Relaxed point defects in AlGaZnGeN4 (P21)

Each is one defect in a periodic cell, named by the atoms that it adds and removes. Nearby atoms may have rearranged, and its site needn't be the most stable one. Unless it was free, the lattice is the bulk crystal's, which may come from another functional.

Cu in place of one Ga atom (Al8CuGa7Ge8N32Zn8, charge -2), loosely relaxed in r2SCAN:
64
Lattice="-5.4286 5.1283 -6.3787 -5.4286 -5.1283 -6.3787 -5.4798 5.1283 6.3846" pbc="T T T"
Al -10.423 -0.028 -11.949
Zn -8.637 2.542 -8.793
N -8.53 -0.572 -8.706
Cu -10.486 0.089 -8.707
N -10.532 2.098 -8.733
Ge -7.719 -0.031 -7.217
Al -11.313 2.54 -7.193
N -7.633 1.877 -7.06
N -11.394 4.471 -7.098
N -4.923 -3.236 -5.652
N -8.665 -0.687 -5.699
N -4.917 1.887 -5.659
N -14.124 4.44 -5.698
N -8.678 4.44 -5.712
Al -10.445 -0.026 -5.606
Al -4.992 -0.015 -5.585
N -10.385 1.896 -5.631
Ge -8.607 2.548 -5.588
Al -10.435 5.108 -5.579
N -5.781 -0.607 -4.05
N -7.742 2.006 -4.076
N -5.802 4.472 -4.11
Ga -5.885 -2.544 -3.966
Zn -7.686 0.005 -3.985
Ga -11.353 2.59 -3.98
Ga -5.901 2.616 -3.968
N -11.203 4.505 -4.033
Zn -13.153 5.139 -3.957
Zn -7.622 5.141 -3.939
Ga -10.436 0.026 -2.396
Ga -4.989 -0.017 -2.405
Zn -8.657 2.58 -2.404
Zn -3.242 2.608 -2.422
Ga -10.447 5.146 -2.391
Zn -8.646 7.692 -2.397
N -8.607 -0.551 -2.297
N -3.138 -0.542 -2.314
N -10.577 1.945 -2.345
N -5.134 1.905 -2.347
N -8.62 4.584 -2.292
N -10.574 7.069 -2.348
Ge -7.732 -0.014 -0.789
Ge -2.272 -0.017 -0.802
Al -11.351 2.552 -0.795
Al -5.898 2.554 -0.805
Ge -7.706 5.1 -0.793
Al -11.35 7.674 -0.795
N -11.403 9.588 -0.764
N -7.679 1.875 -0.689
N -2.207 1.876 -0.682
N -11.39 4.458 -0.728
N -7.663 7.007 -0.685
N -6.031 4.388 -0.602
N -4.942 1.885 0.739
N -8.717 4.449 0.697
Ge -3.173 2.549 0.792
Ge -8.634 2.559 0.797
Ge -8.631 7.672 0.794
N -7.731 2.024 2.287
N -2.3 2.023 2.3
N -7.75 7.136 2.295
Ga -5.908 2.595 2.391
N -5.764 4.512 2.36
Zn -7.693 5.127 2.395

Cu in place of one Ga atom (Al8CuGa7Ge8N32Zn8, atomic moments summing to 1.7 μB), loosely relaxed in r2SCAN:
64
Lattice="-5.4286 5.1283 -6.3787 -5.4286 -5.1283 -6.3787 -5.4798 5.1283 6.3846" pbc="T T T"
Al -10.402 -0.007 -11.992
Cu -10.445 -0.022 -8.77
Zn -8.636 2.554 -8.794
N -8.572 -0.545 -8.71
N -10.54 1.93 -8.746
Ge -7.719 -0.006 -7.175
Al -11.321 2.519 -7.174
N -7.648 1.886 -7.065
N -11.378 4.445 -7.125
N -4.923 -3.226 -5.659
N -8.674 -0.682 -5.695
N -14.116 4.446 -5.7
N -8.658 4.452 -5.685
Al -10.451 -0.023 -5.565
Al -5 -0.017 -5.581
N -10.375 1.895 -5.632
N -4.925 1.898 -5.646
Ge -8.605 2.556 -5.578
Al -10.438 5.106 -5.582
N -7.718 2.025 -4.077
N -5.758 4.519 -4.083
Ga -5.887 -2.556 -3.999
N -5.768 -0.631 -4.03
Zn -7.679 0.011 -3.979
Ga -11.348 2.588 -3.977
Ga -5.887 2.599 -3.977
N -11.217 4.506 -4.032
Zn -13.133 5.143 -3.985
Zn -7.662 5.145 -3.952
Ga -10.439 0.027 -2.396
Ga -4.995 0.025 -2.404
Zn -8.653 2.573 -2.398
Zn -3.225 2.576 -2.408
Ga -10.439 5.153 -2.401
Zn -8.653 7.701 -2.4
N -3.168 -0.556 -2.3
N -8.607 -0.544 -2.303
N -10.57 1.946 -2.348
N -5.128 1.944 -2.342
N -8.608 4.582 -2.293
N -10.57 7.069 -2.345
Ge -7.721 -0.016 -0.801
Ge -2.28 -0.012 -0.801
Al -11.353 2.551 -0.806
Al -5.899 2.56 -0.787
Ge -7.727 5.108 -0.78
Al -11.351 7.674 -0.8
N -7.668 1.878 -0.683
N -2.217 1.887 -0.692
N -5.987 4.446 -0.656
N -11.423 4.464 -0.744
N -7.667 7.007 -0.68
N -11.416 9.59 -0.749
N -4.946 1.89 0.744
N -8.715 4.448 0.692
Ge -3.178 2.549 0.798
Ge -8.63 2.556 0.795
Ge -8.631 7.679 0.797
N -7.747 2.02 2.297
N -2.293 2.02 2.301
N -7.754 7.15 2.308
Ga -5.916 2.59 2.403
N -5.792 4.508 2.369
Zn -7.711 5.133 2.407

Cu in place of one Ga atom (Al8CuGa7Ge8N32Zn8, charge +2), loosely relaxed in r2SCAN:
64
Lattice="-5.4286 5.1283 -6.3787 -5.4286 -5.1283 -6.3787 -5.4798 5.1283 6.3846" pbc="T T T"
Al -10.406 0.002 -12.007
Cu -10.417 -0.054 -8.777
N -10.537 1.871 -8.762
Zn -8.627 2.549 -8.793
N -8.59 -0.581 -8.703
Al -11.323 2.501 -7.156
Ge -7.711 -0.028 -7.146
N -7.663 1.865 -7.077
N -11.381 4.424 -7.123
N -4.921 -3.227 -5.658
N -8.669 -0.699 -5.679
N -14.122 4.441 -5.683
N -8.665 4.436 -5.67
Al -4.99 -0.025 -5.578
N -10.376 1.887 -5.619
N -4.935 1.895 -5.631
Ge -8.608 2.539 -5.575
Al -10.452 5.097 -5.578
Al -10.442 -0.027 -5.549
N -7.717 2.015 -4.067
N -5.764 4.544 -4.059
Ga -5.892 -2.568 -4.02
N -5.763 -0.652 -4.026
Zn -7.674 -0.001 -3.971
Ga -11.347 2.574 -3.967
Ga -5.883 2.584 -3.965
N -11.239 4.498 -4.017
Zn -13.146 5.132 -3.981
Zn -7.699 5.135 -3.962
Ga -10.443 0.013 -2.395
Ga -5.015 0.011 -2.395
Zn -3.214 2.518 -2.395
Zn -8.659 2.557 -2.39
Ga -10.44 5.146 -2.393
Zn -8.656 7.692 -2.397
N -8.604 -0.553 -2.3
N -3.184 -0.578 -2.296
N -10.567 1.932 -2.346
N -5.118 1.931 -2.34
N -8.602 4.562 -2.299
N -10.564 7.059 -2.337
Ge -7.722 -0.023 -0.793
Ge -2.285 -0.03 -0.786
Al -11.352 2.538 -0.806
Al -5.884 2.549 -0.781
Ge -7.723 5.106 -0.793
Al -11.357 7.661 -0.795
N -7.659 1.873 -0.682
N -2.221 1.868 -0.687
N -11.419 4.454 -0.746
N -5.947 4.461 -0.688
N -7.67 7 -0.677
N -11.424 9.576 -0.741
N -8.692 4.438 0.691
N -4.95 1.88 0.755
Ge -8.625 2.545 0.791
Ge -3.181 2.53 0.804
Ge -8.642 7.673 0.798
N -7.757 1.998 2.311
N -2.293 1.998 2.31
N -7.759 7.14 2.311
Ga -5.91 2.574 2.413
N -5.806 4.495 2.372
Zn -7.712 5.12 2.408

Cu in place of one Ga atom (Al8CuGa7Ge8N32Zn8, charge +4), loosely relaxed in r2SCAN:
64
Lattice="-5.4286 5.1283 -6.3787 -5.4286 -5.1283 -6.3787 -5.4798 5.1283 6.3846" pbc="T T T"
N -10.004 -0.574 -9.699
Zn -8.597 2.608 -8.802
N -10.505 2.135 -8.686
Cu -10.509 0.329 -8.284
Al -11.34 2.6 -7.117
N -11.377 4.487 -7.08
N -7.624 1.901 -7.028
Ge -7.512 0.102 -6.816
Al -15.782 5.199 -5.812
N -8.706 -0.706 -5.739
N -14.089 4.45 -5.74
N -8.644 4.467 -5.658
N -4.916 -3.212 -5.625
Al -4.9 -0.04 -5.553
N -10.382 1.918 -5.6
N -4.903 1.881 -5.641
Al -10.434 5.13 -5.564
Al -10.471 0.007 -5.522
Ge -8.639 2.587 -5.548
Zn -13.007 5.191 -4.215
N -7.746 2.023 -4.063
N -5.427 4.335 -4.126
Ga -5.872 -2.516 -3.971
N -5.772 -0.58 -4.037
Ga -5.901 2.209 -3.993
N -11.209 4.511 -3.996
Zn -7.687 -0.014 -3.907
Ga -11.328 2.592 -3.937
Zn -7.923 5.225 -3.933
Ga -10.432 0.039 -2.417
Zn -3.213 2.208 -2.406
Zn -8.654 2.568 -2.364
Ga -10.427 5.177 -2.388
Zn -8.639 7.698 -2.382
N -8.615 -0.559 -2.301
N -3.132 -0.516 -2.288
Ga -4.991 -0.063 -2.343
N -10.559 1.946 -2.322
N -5.129 1.902 -2.314
N -8.596 4.562 -2.267
N -10.546 7.074 -2.332
Ge -7.698 0.01 -0.837
Ge -2.261 -0.015 -0.776
Al -11.347 2.539 -0.792
Al -5.895 2.546 -0.765
Ge -7.723 5.117 -0.761
Al -11.306 7.696 -0.802
N -7.663 1.885 -0.67
N -2.212 1.894 -0.687
N -11.381 4.454 -0.729
N -7.658 7.008 -0.668
N -11.412 9.589 -0.737
N -5.991 4.43 -0.607
N -8.66 4.434 0.721
N -4.936 1.9 0.766
Ge -3.175 2.52 0.797
Ge -8.604 2.554 0.814
Ge -8.607 7.682 0.794
N -7.741 1.985 2.333
N -2.255 2.021 2.302
N -7.742 7.209 2.323
Ga -5.896 2.592 2.428
N -5.787 4.502 2.385
Zn -7.67 5.142 2.414

Cu in place of one Ga atom (Al8CuGa7Ge8N32Zn8, charge -1, atomic moments summing to 0.9 μB), loosely relaxed in r2SCAN:
64
Lattice="-5.4286 5.1283 -6.3787 -5.4286 -5.1283 -6.3787 -5.4798 5.1283 6.3846" pbc="T T T"
Al -10.407 -0.021 -11.968
Cu -10.339 0.105 -8.797
Zn -8.661 2.541 -8.8
N -8.533 -0.62 -8.711
N -10.587 2.039 -8.737
Ge -7.714 -0.041 -7.202
Al -11.332 2.55 -7.178
N -7.646 1.866 -7.076
N -11.386 4.47 -7.105
N -4.922 -3.233 -5.655
N -8.668 -0.689 -5.698
N -4.921 1.892 -5.655
N -14.115 4.443 -5.703
N -8.662 4.438 -5.697
Al -10.448 -0.027 -5.583
Al -4.99 -0.013 -5.59
N -10.379 1.894 -5.638
Ge -8.603 2.543 -5.587
Al -10.431 5.11 -5.58
N -5.773 -0.608 -4.05
N -7.722 2.019 -4.081
N -5.75 4.494 -4.078
Ga -5.896 -2.531 -3.989
Zn -7.68 0.012 -3.985
Ga -11.347 2.586 -3.982
Ga -5.883 2.61 -3.969
N -11.204 4.503 -4.033
Zn -13.138 5.128 -3.974
Zn -7.622 5.135 -3.951
Ga -10.434 0.023 -2.395
Ga -4.995 0 -2.405
Zn -3.217 2.547 -2.416
Zn -8.65 2.579 -2.405
Ga -10.432 5.148 -2.4
Zn -8.647 7.696 -2.401
N -3.156 -0.558 -2.306
N -8.602 -0.546 -2.302
N -10.569 1.943 -2.349
N -5.127 1.918 -2.345
N -8.602 4.586 -2.296
N -10.57 7.067 -2.348
Ge -7.723 -0.008 -0.797
Ge -2.275 -0.024 -0.801
Al -11.348 2.545 -0.802
Al -5.889 2.57 -0.804
Ge -7.704 5.104 -0.789
Al -11.353 7.666 -0.8
N -11.408 9.581 -0.754
N -7.667 1.884 -0.687
N -2.205 1.868 -0.684
N -5.986 4.435 -0.651
N -11.402 4.456 -0.742
N -7.669 7.007 -0.685
N -4.946 1.89 0.74
N -8.709 4.446 0.688
Ge -3.176 2.542 0.792
Ge -8.631 2.556 0.794
Ge -8.631 7.674 0.792
N -7.744 2.015 2.294
N -2.298 2.017 2.296
N -7.744 7.13 2.29
Ga -5.915 2.587 2.398
N -5.777 4.505 2.366
Zn -7.702 5.122 2.401

Cu in place of one Ga atom (Al8CuGa7Ge8N32Zn8, charge +1, atomic moments summing to 2.5 μB), loosely relaxed in r2SCAN:
64
Lattice="-5.4286 5.1283 -6.3787 -5.4286 -5.1283 -6.3787 -5.4798 5.1283 6.3846" pbc="T T T"
Al -10.397 -0.001 -11.982
Cu -10.41 -0.003 -8.767
Zn -8.619 2.567 -8.787
N -8.583 -0.554 -8.694
N -10.529 1.931 -8.738
Ge -7.696 0.002 -7.16
Al -11.327 2.535 -7.164
N -7.647 1.888 -7.067
N -11.382 4.452 -7.124
N -4.925 -3.225 -5.651
N -8.67 -0.684 -5.702
N -14.118 4.446 -5.692
N -8.665 4.452 -5.682
Al -10.438 -0.01 -5.576
Al -4.988 -0.017 -5.581
N -10.377 1.901 -5.633
N -4.926 1.9 -5.64
Ge -8.607 2.556 -5.577
Al -10.446 5.112 -5.58
N -7.721 2.018 -4.078
N -5.775 4.512 -4.052
Ga -5.894 -2.553 -4.005
N -5.763 -0.633 -4.03
Zn -7.678 0.007 -3.977
Ga -11.348 2.586 -3.975
Ga -5.89 2.576 -3.975
N -11.231 4.507 -4.027
Zn -13.134 5.143 -3.993
Zn -7.687 5.14 -3.961
Ga -10.441 0.025 -2.403
Ga -4.997 0.022 -2.4
Zn -8.658 2.567 -2.398
Zn -3.216 2.553 -2.406
Ga -10.442 5.156 -2.4
Zn -8.657 7.702 -2.401
N -3.168 -0.556 -2.298
N -8.612 -0.547 -2.304
N -10.572 1.94 -2.349
N -5.12 1.94 -2.346
N -8.614 4.576 -2.303
N -10.571 7.072 -2.343
Ge -7.727 -0.014 -0.802
Ge -2.282 -0.011 -0.795
Al -11.352 2.547 -0.806
Al -5.897 2.55 -0.797
Ge -7.739 5.119 -0.799
Al -11.348 7.676 -0.796
N -7.668 1.881 -0.683
N -2.219 1.888 -0.691
N -11.414 4.463 -0.744
N -5.971 4.462 -0.717
N -7.667 7.01 -0.684
N -11.418 9.592 -0.733
N -4.952 1.898 0.743
N -8.697 4.446 0.687
Ge -3.179 2.546 0.799
Ge -8.631 2.553 0.796
Ge -8.631 7.678 0.797
N -7.753 2.009 2.304
N -2.294 2.013 2.302
N -5.801 4.505 2.347
N -7.755 7.151 2.309
Ga -5.917 2.585 2.405
Zn -7.712 5.135 2.407

Cu in place of one Ga atom (Al8CuGa7Ge8N32Zn8, charge +3, atomic moments summing to 0.8 μB), loosely relaxed in r2SCAN:
64
Lattice="-5.4286 5.1283 -6.3787 -5.4286 -5.1283 -6.3787 -5.4798 5.1283 6.3846" pbc="T T T"
N -9.727 -0.493 -9.706
Zn -8.605 2.608 -8.806
N -10.495 2.064 -8.697
Cu -10.499 0.249 -8.283
Al -11.327 2.578 -7.136
N -11.366 4.475 -7.103
N -7.633 1.902 -7.032
Ge -7.544 0.094 -6.847
N -14.078 4.434 -5.799
Al -15.788 5.166 -5.756
N -8.703 -0.7 -5.711
N -8.659 4.47 -5.655
N -4.915 -3.223 -5.638
N -10.383 1.914 -5.596
N -4.912 1.889 -5.635
Al -10.467 5.123 -5.557
Al -10.484 -0.001 -5.507
Al -4.93 -0.022 -5.537
Ge -8.637 2.588 -5.541
N -7.714 2.047 -4.07
N -5.276 4.34 -4.099
Zn -13.154 5.159 -4.136
Ga -5.856 -2.544 -3.971
N -5.769 -0.615 -4.027
Ga -5.872 2.411 -3.963
N -11.276 4.521 -3.994
Zn -7.656 0.027 -3.926
Ga -11.348 2.598 -3.941
Zn -7.876 5.199 -3.929
Ga -10.435 0.032 -2.401
Ga -4.988 -0.033 -2.366
Zn -3.229 2.288 -2.416
Zn -8.657 2.559 -2.371
Ga -10.444 5.173 -2.397
Zn -8.636 7.698 -2.389
N -8.607 -0.553 -2.334
N -3.139 -0.519 -2.289
N -10.567 1.945 -2.329
N -5.133 1.91 -2.304
N -8.611 4.558 -2.273
N -10.55 7.073 -2.327
Ge -7.69 -0.001 -0.858
Ge -2.274 -0.007 -0.781
Al -11.344 2.536 -0.791
Al -5.898 2.542 -0.754
Ge -7.736 5.104 -0.76
Al -11.31 7.693 -0.792
N -7.664 1.879 -0.68
N -2.22 1.907 -0.693
N -11.398 4.456 -0.729
N -7.652 6.995 -0.683
N -11.423 9.591 -0.726
N -6.016 4.41 -0.57
N -8.69 4.433 0.715
N -4.939 1.894 0.778
Ge -8.612 2.549 0.804
Ge -3.176 2.514 0.807
Ge -8.614 7.678 0.77
N -7.745 1.991 2.321
N -2.251 2.004 2.301
N -7.758 7.196 2.31
Ga -5.91 2.584 2.43
N -5.803 4.498 2.402
Zn -7.69 5.142 2.41
